Relaxed structures: Fm-3m HfN(100) on C2/m TiO(20-1)

8 cells of HfN(100) on 3 of TiO(20-1), with [010] along [132]; the film is strained by −1.8% and −3.0% in the plane and +0.9% along its normal. The learned potential PET-MAD placed the film on the substrate, for up to three pairs of terminations. DFT then relaxed up to 6 Å on each side of the interface, with the rest of the substrate held and the rest of the film rigid, and the same atoms of each slab alone.

The interface (48 Hf, 48 N, 45 O and 45 Ti atoms), relaxed in r2SCAN+rVV10:
186
Lattice="6.1924 6.2722 0 -6.1924 6.2722 0 0 0 38.4" pbc="T T F"
O -0.006 0.028 6.97
O -0.009 4.126 7
O -2.07 6.3 6.97
O 2.058 6.3 6.97
O -4.132 8.132 6.981
O -0.004 8.132 6.981
O 4.125 8.132 6.981
O -2.073 10.398 7
O 2.055 10.398 7
Ti -0.006 2.164 7.111
Ti -4.133 6.035 7.075
Ti -0.005 6.035 7.075
Ti 4.124 6.035 7.075
Ti -2.07 8.437 7.111
Ti 2.058 8.437 7.111
Ti -0.002 4.051 9.043
O -4.131 6.194 9.045
O -0.003 6.194 9.045
O 4.125 6.194 9.045
Ti -4.133 8.326 9.04
Ti -0.004 8.326 9.04
Ti 4.124 8.326 9.04
Ti -2.067 10.323 9.043
Ti 2.062 10.323 9.043
O -2.067 4.139 9.13
O 2.061 4.139 9.13
Ti -2.068 6.241 9.056
Ti 2.061 6.241 9.056
O -0.003 10.411 9.13
Ti -0.004 12.513 9.056
Ti -0.003 1.941 11.006
Ti -2.067 8.213 11.006
Ti 2.061 8.213 11.006
O 0 4.072 11.127
O -2.071 6.206 11.129
O 2.058 6.206 11.129
O -4.131 8.341 11.12
O -0.003 8.341 11.12
O 4.125 8.341 11.12
O -2.064 10.344 11.127
O 2.064 10.344 11.127
O -0.007 12.478 11.129
Ti -2.064 4.197 11.237
Ti 2.064 4.197 11.237
Ti 0 10.469 11.237
O 0.008 2.01 13.112
Ti 0.008 4.125 13.142
Ti -2.067 6.197 13.133
O -2.066 8.312 13.122
O 2.052 8.282 13.112
Ti 2.052 10.397 13.142
Ti 2.064 2.11 13.156
O -4.135 6.24 13.238
O 0.001 6.24 13.238
Ti 2.058 6.166 13.168
O 4.125 6.222 13.232
Ti 4.126 8.322 13.15
Ti -0.004 8.382 13.156
Ti -2.066 10.408 13.182
Ti 0 12.438 13.168
Ti -2.067 4.029 15.016
Ti 2.059 4.084 15.218
O -4.111 4.233 15.158
O -0.024 4.233 15.159
O -4.114 8.331 15.164
O -0.022 8.331 15.164
O 4.125 8.317 15.182
Ti -0.002 10.356 15.217
O 4.125 4.29 15.251
O -2.067 6.136 15.31
O 2.023 6.174 15.345
Ti 4.125 6.373 15.347
O 0.034 12.446 15.344
Ti -4.09 6.355 15.366
Ti -0.045 6.355 15.366
Ti 2.152 2.213 17.103
Ti -0.067 3.943 17.14
O -2.068 4.046 17.088
Ti -0.096 8.485 17.103
Ti 2.124 10.216 17.139
Ti 4.123 8.232 17.201
O -2.068 8.335 17.246
Ti -2.069 10.371 17.28
O 2.03 4.256 17.456
Ti -2.073 6.245 17.542
O 0.026 10.528 17.453
O 0.013 1.963 17.588
Ti -5.545 6.25 17.556
Ti 1.405 6.25 17.557
O 2.042 8.236 17.589
Hf -0.567 1.619 19.785
Hf 2.613 4.735 19.78
Hf 2.611 7.892 19.785
Hf -0.569 11.008 19.781
N -5.216 6.311 19.943
N -2.074 6.305 19.857
N 1.069 6.312 19.944
N -2.074 3.232 20.011
N 1.03 3.174 20.035
Hf -3.643 4.767 19.956
Hf -0.504 4.767 19.956
Hf -3.635 7.851 19.994
Hf -0.513 7.852 19.993
N -2.074 9.393 19.989
N 1.015 9.446 20.035
N 4.118 6.312 20.167
N -0.525 1.622 22.129
N 2.572 4.73 22.118
N 2.569 7.894 22.13
N -0.528 11.002 22.118
N -3.626 4.749 22.184
N -0.522 4.75 22.183
Hf -2.074 6.304 22.242
N -3.627 7.872 22.172
N -0.521 7.873 22.172
Hf -2.074 3.155 22.261
Hf 1.02 3.178 22.275
Hf -5.219 6.309 22.262
Hf 1.07 6.309 22.261
Hf 4.118 6.315 22.28
Hf 1.024 9.45 22.275
Hf -2.074 9.47 22.274
Hf -0.525 1.606 24.506
Hf -3.635 4.744 24.483
Hf -0.513 4.744 24.483
Hf 2.572 4.749 24.507
Hf -3.629 7.886 24.47
Hf -0.518 7.886 24.47
Hf 2.57 7.878 24.507
Hf -0.528 11.021 24.507
N -2.074 3.187 24.589
N 1.022 3.177 24.598
N -5.166 6.315 24.575
N -2.074 6.311 24.573
N 1.017 6.315 24.575
N 4.118 6.315 24.618
N -2.074 9.445 24.596
N 1.023 9.449 24.599
N -0.526 1.612 26.813
Hf -2.074 3.18 26.813
Hf 1.022 3.18 26.813
N -3.622 4.748 26.813
N -0.526 4.748 26.813
N 2.57 4.748 26.813
Hf -5.17 6.316 26.813
Hf -2.074 6.316 26.813
Hf 1.022 6.316 26.813
Hf 4.118 6.316 26.813
N -3.622 7.884 26.813
N -0.526 7.884 26.813
N 2.57 7.884 26.813
Hf -2.074 9.452 26.813
Hf 1.022 9.452 26.813
N -0.526 11.02 26.813
Hf -0.525 1.61 29.083
N -2.071 3.179 29.092
N 1.025 3.179 29.092
Hf -3.621 4.746 29.083
Hf -0.525 4.746 29.083
Hf 2.571 4.746 29.083
N -5.167 6.315 29.092
N -2.071 6.315 29.092
N 1.025 6.315 29.092
N 4.121 6.315 29.092
Hf -3.621 7.882 29.083
Hf -0.525 7.882 29.083
Hf 2.571 7.882 29.083
N -2.071 9.451 29.092
N 1.025 9.451 29.092
Hf -0.525 11.018 29.083
Hf -2.069 3.179 31.257
Hf 1.027 3.179 31.257
Hf -5.165 6.315 31.257
Hf -2.069 6.315 31.257
Hf 1.027 6.315 31.257
Hf 4.123 6.315 31.257
Hf -2.069 9.451 31.257
Hf 1.027 9.451 31.257
N -0.52 1.611 31.485
N -3.616 4.747 31.485
N -0.52 4.747 31.485
N 2.576 4.747 31.485
N -3.616 7.883 31.485
N -0.52 7.883 31.485
N 2.576 7.883 31.485
N -0.52 11.019 31.485

The strained slab of Fm-3m HfN(100) alone (48 Hf and 48 N atoms), relaxed in r2SCAN+rVV10:
96
Lattice="6.1924 6.2722 0 -6.1924 6.2722 0 0 0 25.6" pbc="T T F"
N -2.08 3.179 7.045
N 1.017 3.179 7.045
N -5.176 6.315 7.045
N -2.08 6.315 7.045
N 1.017 6.315 7.045
N 4.113 6.315 7.045
N -2.08 9.451 7.045
N 1.017 9.451 7.045
Hf -0.531 1.611 7.125
Hf -3.628 4.747 7.125
Hf -0.532 4.747 7.125
Hf 2.565 4.747 7.125
Hf -3.628 7.883 7.125
Hf -0.531 7.883 7.124
Hf 2.565 7.883 7.125
Hf -0.532 11.019 7.124
N -0.531 1.611 9.197
N -3.628 4.747 9.197
N -0.531 4.747 9.197
N 2.565 4.747 9.197
N -3.628 7.883 9.197
N -0.531 7.883 9.197
N 2.565 7.883 9.197
N -0.531 11.019 9.197
Hf -2.08 3.179 9.455
Hf 1.017 3.179 9.455
Hf -5.176 6.315 9.455
Hf -2.08 6.315 9.455
Hf 1.016 6.315 9.455
Hf 4.113 6.315 9.455
Hf -2.08 9.451 9.454
Hf 1.016 9.451 9.455
Hf -0.533 1.611 11.573
Hf -3.629 4.747 11.573
Hf -0.533 4.747 11.573
Hf 2.563 4.747 11.573
Hf -3.629 7.883 11.573
Hf -0.533 7.883 11.573
Hf 2.564 7.883 11.573
Hf -0.533 11.019 11.573
N -2.081 3.179 11.766
N 1.015 3.179 11.766
N -5.177 6.315 11.766
N -2.081 6.315 11.766
N 1.015 6.315 11.767
N 4.112 6.315 11.767
N -2.081 9.451 11.767
N 1.015 9.451 11.767
N -0.534 1.611 13.933
Hf -2.082 3.179 13.933
Hf 1.014 3.179 13.933
N -3.63 4.747 13.933
N -0.534 4.747 13.933
N 2.562 4.747 13.933
Hf -5.178 6.315 13.933
Hf -2.082 6.315 13.933
Hf 1.014 6.315 13.933
Hf 4.11 6.315 13.933
N -3.63 7.883 13.933
N -0.534 7.883 13.933
N 2.562 7.883 13.933
Hf -2.082 9.451 13.933
Hf 1.014 9.451 13.933
N -0.534 11.019 13.933
Hf -0.533 1.609 16.203
N -2.079 3.178 16.212
N 1.017 3.178 16.212
Hf -3.629 4.745 16.203
Hf -0.533 4.746 16.203
Hf 2.563 4.745 16.203
N -5.175 6.314 16.212
N -2.079 6.314 16.212
N 1.017 6.314 16.212
N 4.113 6.314 16.212
Hf -3.629 7.882 16.203
Hf -0.533 7.882 16.203
Hf 2.563 7.882 16.203
N -2.079 9.45 16.212
N 1.017 9.45 16.212
Hf -0.533 11.018 16.203
Hf -2.078 3.179 18.378
Hf 1.019 3.179 18.378
Hf -5.174 6.315 18.378
Hf -2.078 6.315 18.378
Hf 1.019 6.315 18.378
Hf 4.115 6.315 18.378
Hf -2.078 9.451 18.378
Hf 1.019 9.451 18.378
N -0.529 1.611 18.606
N -3.625 4.747 18.606
N -0.529 4.747 18.606
N 2.568 4.747 18.606
N -3.625 7.883 18.606
N -0.529 7.883 18.606
N 2.568 7.883 18.606
N -0.529 11.019 18.606

The interface (48 Hf, 48 N, 45 O and 45 Ti atoms), relaxed in r2SCAN+rVV10:
186
Lattice="6.1924 6.2722 0 -6.1924 6.2722 0 0 0 38.4" pbc="T T F"
O -0.009 1.949 6.987
O -2.071 4.112 6.969
O 2.057 4.112 6.969
O -2.073 8.221 6.987
O 2.056 8.221 6.987
O -0.007 10.384 6.969
Ti -2.076 6.131 7.298
Ti 2.052 6.131 7.298
Ti -4.14 8.298 7.315
Ti -0.012 8.298 7.315
Ti 4.117 8.298 7.315
Ti -0.012 12.403 7.298
Ti -0.007 4.067 7.376
Ti -2.071 10.34 7.376
Ti 2.057 10.34 7.376
Ti 0 2.046 9.218
Ti -4.133 6.106 9.169
Ti -0.005 6.106 9.169
Ti 4.124 6.106 9.169
Ti -2.064 8.319 9.218
Ti 2.064 8.319 9.218
O -0.01 4.082 9.308
O -2.069 6.196 9.308
O 2.059 6.196 9.308
O -4.128 8.246 9.313
O 0 8.246 9.313
O 4.128 8.246 9.313
O -2.074 10.354 9.308
O 2.054 10.354 9.308
O -0.005 12.468 9.308
Ti 0.001 4.036 11.334
O -4.128 6.154 11.302
O 0.001 6.154 11.302
O 4.129 6.154 11.302
Ti -2.063 10.308 11.334
Ti 2.065 10.308 11.334
O -2.065 4.091 11.423
O 2.063 4.091 11.423
Ti -2.063 6.209 11.368
Ti 2.066 6.209 11.368
Ti -4.134 8.256 11.354
Ti -0.006 8.256 11.354
Ti 4.122 8.256 11.354
O -0.001 10.364 11.423
Ti 0.001 12.482 11.368
Ti 0.009 1.905 13.228
Ti -2.085 8.168 13.229
Ti 2.064 8.163 13.232
O -2.062 2.121 13.4
O 2.055 2.143 13.441
O -0.003 4.03 13.431
O -2.06 6.208 13.416
O 2.05 6.207 13.413
O -0.006 8.385 13.383
O -2.072 10.297 13.384
O 2.068 10.296 13.386
O 0.001 12.481 13.408
Ti -2.052 4.239 13.549
Ti 2.049 4.245 13.553
Ti -0.002 10.504 13.556
O -0.01 2.075 15.286
O -2.074 8.326 15.297
O 2.065 8.303 15.338
O 4.106 6.236 15.424
Ti -0.006 8.376 15.442
Ti -2.055 10.435 15.429
Ti 2.056 10.41 15.444
Ti -0.031 4.159 15.528
Ti -2.093 6.232 15.496
Ti 2.085 6.218 15.523
O -4.146 6.261 15.525
O 0.043 6.255 15.517
Ti 6.177 6.281 15.467
Ti 4.131 8.347 15.496
Ti 2.065 2.099 15.645
Ti -0.107 10.177 17.301
O 1.977 10.478 17.322
O 2.205 5.943 17.383
Ti -1.923 3.889 17.483
O 4.091 4.361 17.485
Ti -0.512 6.446 17.512
Ti 4.341 6.439 17.511
Ti 2.014 3.845 17.564
O 0.064 4.529 17.611
O -2.375 5.862 17.589
Ti -4.271 6.562 17.621
O -3.235 8.3 17.622
O 0.07 8.274 17.585
O 3.796 8.29 17.584
O 0.062 12.179 17.559
Hf 3.36 5.174 19.697
Hf -2.81 8.326 19.653
Hf 3.346 8.311 19.71
Hf 0.254 2.045 19.828
N -1.298 3.603 19.819
N 1.831 3.584 19.806
Hf -2.847 5.192 19.762
Hf 0.302 5.161 19.779
N -4.369 6.781 19.836
N -1.247 6.767 19.845
N 4.906 6.755 19.811
Hf 0.305 8.319 19.765
Hf 0.287 11.473 19.777
N -1.249 9.86 19.911
N 1.826 6.752 19.973
N 1.822 9.877 19.973
N 0.271 2.046 21.973
N -2.808 5.185 22.013
N 0.276 5.171 22.005
N 3.382 5.172 21.986
N -2.807 8.313 21.995
N 0.283 8.312 22.023
N 3.375 8.315 21.998
N 0.281 11.458 22.004
Hf 1.845 3.606 22.121
Hf -4.359 6.757 22.114
Hf -1.261 6.755 22.146
Hf -1.283 3.607 22.158
Hf 1.839 6.741 22.177
Hf 4.91 6.742 22.154
Hf -1.263 9.884 22.155
Hf 1.826 9.881 22.169
Hf 0.281 2.045 24.311
Hf -2.808 5.178 24.342
Hf 0.283 5.185 24.341
Hf 3.382 5.185 24.347
Hf -2.803 8.316 24.348
Hf 3.38 8.316 24.349
Hf 0.279 11.449 24.348
Hf 0.285 8.313 24.361
N -1.261 3.615 24.468
N 1.833 3.609 24.457
N -4.357 6.749 24.451
N -1.265 6.747 24.459
N 1.832 6.748 24.491
N 4.932 6.749 24.468
N -1.267 9.884 24.473
N 1.833 9.887 24.491
N 0.285 2.045 26.678
Hf -1.263 3.613 26.678
Hf 1.833 3.613 26.678
N -2.811 5.181 26.678
N 0.285 5.181 26.678
N 3.382 5.181 26.678
Hf -4.359 6.75 26.678
Hf -1.263 6.75 26.678
Hf 1.833 6.75 26.678
Hf 4.93 6.75 26.678
N -2.811 8.318 26.678
N 0.285 8.318 26.678
N 3.382 8.318 26.678
Hf -1.263 9.886 26.678
Hf 1.833 9.886 26.678
N 0.285 11.454 26.678
Hf 0.286 2.044 28.948
Hf -2.81 5.18 28.948
Hf 0.286 5.18 28.948
Hf 3.383 5.18 28.948
Hf -2.81 8.316 28.948
Hf 0.286 8.316 28.948
Hf 3.383 8.316 28.948
Hf 0.287 11.452 28.948
N -1.26 3.612 28.957
N 1.836 3.612 28.957
N -4.356 6.748 28.957
N -1.26 6.748 28.957
N 1.836 6.748 28.957
N 4.933 6.748 28.957
N -1.26 9.885 28.957
N 1.836 9.884 28.957
Hf -1.258 3.613 31.122
Hf 1.838 3.613 31.122
Hf -4.354 6.749 31.122
Hf -1.258 6.749 31.122
Hf 1.838 6.749 31.122
Hf 4.934 6.749 31.122
Hf -1.258 9.885 31.122
Hf 1.838 9.885 31.122
N 0.291 2.045 31.35
N -2.805 5.181 31.35
N 0.291 5.181 31.35
N 3.387 5.181 31.35
N -2.805 8.317 31.35
N 0.291 8.317 31.35
N 3.387 8.317 31.35
N 0.291 11.453 31.35
